Relaxed surfaces of MoV2N3 (P-6m2)

Miller indices refer to the conventional cell with roughly a = 2.8 Å, c = 8.1 Å. A slab's termination, or an adsorbate's site, needn't be the most stable one. Unless it was free, the lattice is the bulk crystal's, which may come from another functional.

A (10-10) slab (5 Mo, 15 N and 10 V atoms), relaxed in r2SCAN with the first 12 atoms held:
30
Lattice="2.786 0 0 0 8.0721 0 0 0 25.0353" pbc="T T F"
N 0 1.407 10.507
N 0 4.036 10.507
N 0 6.666 10.507
Mo 0 0 12.116
V 0 2.732 12.116
V 0 5.34 12.116
N 1.393 1.407 12.92
N 1.393 4.036 12.92
N 1.393 6.666 12.92
Mo 1.393 0 14.528
V 1.393 2.732 14.528
V 1.393 5.34 14.528
Mo 0 0 7.297
V 0 2.749 7.428
V 0 5.323 7.428
N 1.393 1.414 8.043
N 1.393 6.658 8.043
N 1.393 4.036 8.118
Mo 1.393 0 9.67
V 1.393 2.731 9.723
V 1.393 5.342 9.723
N 0 1.394 15.319
N 0 4.036 15.292
N 0 6.678 15.319
V 0 2.734 16.937
V 0 5.338 16.937
Mo 0 0 16.99
N 1.393 4.036 17.511
N 1.393 1.371 17.621
N 1.393 6.701 17.621

A (10-12) slab (5 Mo, 15 N and 10 V atoms), relaxed in r2SCAN with the first 10 atoms held:
30
Lattice="2.786 0 0 0 9.4045 0 0 0 24.2232" pbc="T T F"
N 0 1.814 10.72
V 1.393 3.346 10.699
N 1.393 7.723 11.442
V 0 9.273 11.432
N 0 4.07 12.07
Mo 1.393 5.69 12.101
N 1.393 0.576 12.791
V 0 2.108 12.77
N 0 6.485 13.513
V 1.393 8.035 13.503
N 1.393 0.813 7.395
V 0 2.13 7.461
N 0 6.612 7.975
Mo 1.393 8.142 7.971
N 1.393 3.102 8.625
V 0 4.586 8.652
V 1.393 1.091 9.382
N 0 8.949 9.376
N 1.393 5.312 10.002
Mo 0 6.938 10.002
N 1.393 2.844 14.162
Mo 0 4.455 14.204
V 1.393 0.903 14.805
N 0 8.755 14.79
N 1.393 5.161 15.598
V 0 6.82 15.618
N 0 1.545 16.195
Mo 1.393 3.143 16.233
N 1.393 7.74 16.732
V 0 9.072 16.746

A (10-11) slab (5 Mo, 15 N and 10 V atoms), relaxed in r2SCAN with the first 12 atoms held:
30
Lattice="2.786 0 0 1.393 8.425 0 0 0 25.7533" pbc="T T F"
N 2.786 0.426 10.775
V 1.393 4.425 11.131
N 2.786 2.946 11.528
Mo 1.393 7.043 11.913
N 2.786 5.465 12.281
V 2.786 1.236 12.696
N 2.786 8.16 13.087
V 2.786 3.735 13.443
N 1.393 2.255 13.84
Mo 2.786 6.352 14.225
N 1.393 4.774 14.593
V 1.393 0.545 15.008
Mo 1.393 8.306 7.33
N 2.786 6.85 7.718
V 2.786 2.57 8.206
N 1.393 1.117 8.376
V 2.786 5.129 8.851
N 1.393 3.669 9.188
Mo 2.786 7.736 9.58
N 1.393 6.165 9.986
V 1.393 1.916 10.389
N 1.393 7.449 15.393
V 1.393 3.082 15.709
N 2.786 1.573 16.07
Mo 1.393 5.664 16.626
N 2.786 4.053 16.917
V 1.393 8.286 17.313
N 2.786 6.806 17.623
V 2.786 2.333 17.895
N 1.393 1.09 18.206

A (10-13) slab (6 Mo, 18 N and 12 V atoms), relaxed in r2SCAN with the first 12 atoms held:
36
Lattice="2.786 0 0 1.393 10.8422 0 0 0 23.9295" pbc="T T F"
N 1.393 1.204 10.883
N 1.393 8.478 10.924
N 2.786 4.909 10.964
Mo 2.786 2.788 11.223
V 2.786 9.986 11.195
V 1.393 6.433 11.251
N 2.786 6.867 12.72
N 1.393 10.435 12.679
N 1.393 3.299 12.761
Mo 1.393 1.177 13.019
V 2.786 4.822 13.047
V 1.393 8.375 12.992
N 1.393 4.522 7.339
N 2.786 0.885 7.434
N 2.786 8.235 7.453
Mo 2.786 6.016 7.618
V 1.393 2.237 7.69
V 1.393 9.574 7.744
N 2.786 2.817 9.1
N 1.393 6.53 9.149
N 2.786 10.076 9.171
V 2.786 0.743 9.401
Mo 1.393 4.42 9.377
V 2.786 8.045 9.436
N 2.786 1.674 14.547
N 1.393 5.248 14.495
N 2.786 8.812 14.504
V 1.393 3.235 14.834
V 2.786 6.781 14.787
Mo 1.393 10.398 14.863
N 2.786 3.645 16.267
N 1.393 7.135 16.269
N 1.393 0.035 16.352
V 2.786 1.667 16.539
V 1.393 5.178 16.492
Mo 2.786 8.721 16.592

A (20-21) slab (9 Mo, 27 N and 18 V atoms), relaxed in r2SCAN with the first 22 atoms held:
54
Lattice="2.786 0 0 1.393 16.3235 0 0 0 25.5019" pbc="T T F"
N 2.786 3.516 10.664
V 1.393 10.329 10.869
N 2.786 6.117 11.053
V 1.393 12.908 11.255
N 2.786 8.899 11.469
Mo 1.393 15.61 11.659
N 2.786 11.5 11.858
V 2.786 1.989 12.063
N 2.786 14.1 12.246
V 2.786 4.568 12.448
N 1.393 0.559 12.662
Mo 2.786 7.27 12.852
N 1.393 3.16 13.051
V 2.786 9.972 13.256
N 1.393 5.76 13.439
V 2.786 12.552 13.641
N 1.393 8.542 13.855
Mo 2.786 15.254 14.045
N 1.393 11.143 14.244
V 1.393 1.632 14.449
N 1.393 13.744 14.633
V 1.393 4.212 14.834
V 2.786 2.568 7.54
V 2.786 5.213 7.816
N 1.393 1.31 7.986
Mo 2.786 7.97 8.087
N 1.393 3.845 8.302
N 1.393 6.45 8.609
V 2.786 10.67 8.602
N 1.393 9.269 9.026
V 2.786 13.247 9
Mo 2.786 15.986 9.242
N 1.393 11.863 9.472
V 1.393 2.338 9.72
N 1.393 14.492 9.798
V 1.393 4.917 10.082
N 2.786 0.902 10.29
Mo 1.393 7.628 10.431
N 2.786 0.186 15.032
Mo 1.393 6.923 15.25
N 2.786 2.801 15.397
V 1.393 9.651 15.685
N 2.786 5.402 15.813
V 1.393 12.209 16.036
N 2.786 8.097 16.277
N 2.786 10.806 16.43
Mo 1.393 14.886 16.48
V 2.786 1.254 16.824
N 2.786 13.43 16.905
V 2.786 3.804 17.234
N 2.786 16.143 17.306
N 1.393 2.457 17.591
Mo 2.786 6.448 17.592
N 1.393 5.084 18.084

A (20-23) slab (10 Mo, 30 N and 20 V atoms), relaxed in r2SCAN with the first 24 atoms held:
60
Lattice="2.786 0 0 1.393 17.6926 0 0 0 24.7127" pbc="T T F"
V 2.786 0.519 10.626
Mo 1.393 6.379 10.609
V 2.786 12.238 10.592
N 2.786 4.766 10.768
N 1.393 10.719 10.793
N 2.786 16.673 10.818
V 2.786 2.899 11.693
V 1.393 8.871 11.727
Mo 2.786 14.731 11.71
N 1.393 1.38 11.894
N 2.786 7.333 11.919
N 1.393 13.119 11.869
Mo 2.786 5.391 12.811
V 1.393 11.251 12.794
V 2.786 17.224 12.828
N 1.393 3.779 12.969
N 2.786 9.732 12.994
N 1.393 15.686 13.019
V 1.393 1.911 13.895
V 2.786 7.884 13.929
Mo 1.393 13.744 13.912
N 2.786 0.393 14.095
N 1.393 6.346 14.12
N 2.786 12.132 14.07
Mo 2.786 16.603 7.338
V 2.786 4.661 7.487
V 1.393 10.664 7.521
N 1.393 15.104 7.528
N 1.393 3.323 7.623
N 2.786 9.332 7.62
Mo 2.786 7.368 8.383
V 1.393 13.227 8.429
N 2.786 0.02 8.528
V 1.393 1.502 8.454
N 1.393 5.768 8.51
N 2.786 11.739 8.564
V 1.393 3.869 9.529
Mo 1.393 15.729 9.482
V 2.786 9.849 9.554
N 2.786 2.34 9.732
N 1.393 8.3 9.716
N 2.786 14.111 9.68
Mo 1.393 4.414 15.029
V 2.786 10.306 14.958
V 1.393 16.254 14.985
N 1.393 8.764 15.125
N 2.786 2.793 15.171
N 2.786 14.684 15.172
V 2.786 0.895 16.161
V 1.393 6.928 16.17
Mo 2.786 12.752 16.207
N 2.786 17.039 16.242
N 2.786 5.29 16.329
N 1.393 11.121 16.279
V 1.393 9.296 17.026
V 2.786 15.243 17.059
Mo 2.786 3.344 17.162
N 2.786 7.977 17.175
N 1.393 1.861 17.283
N 1.393 13.875 17.313
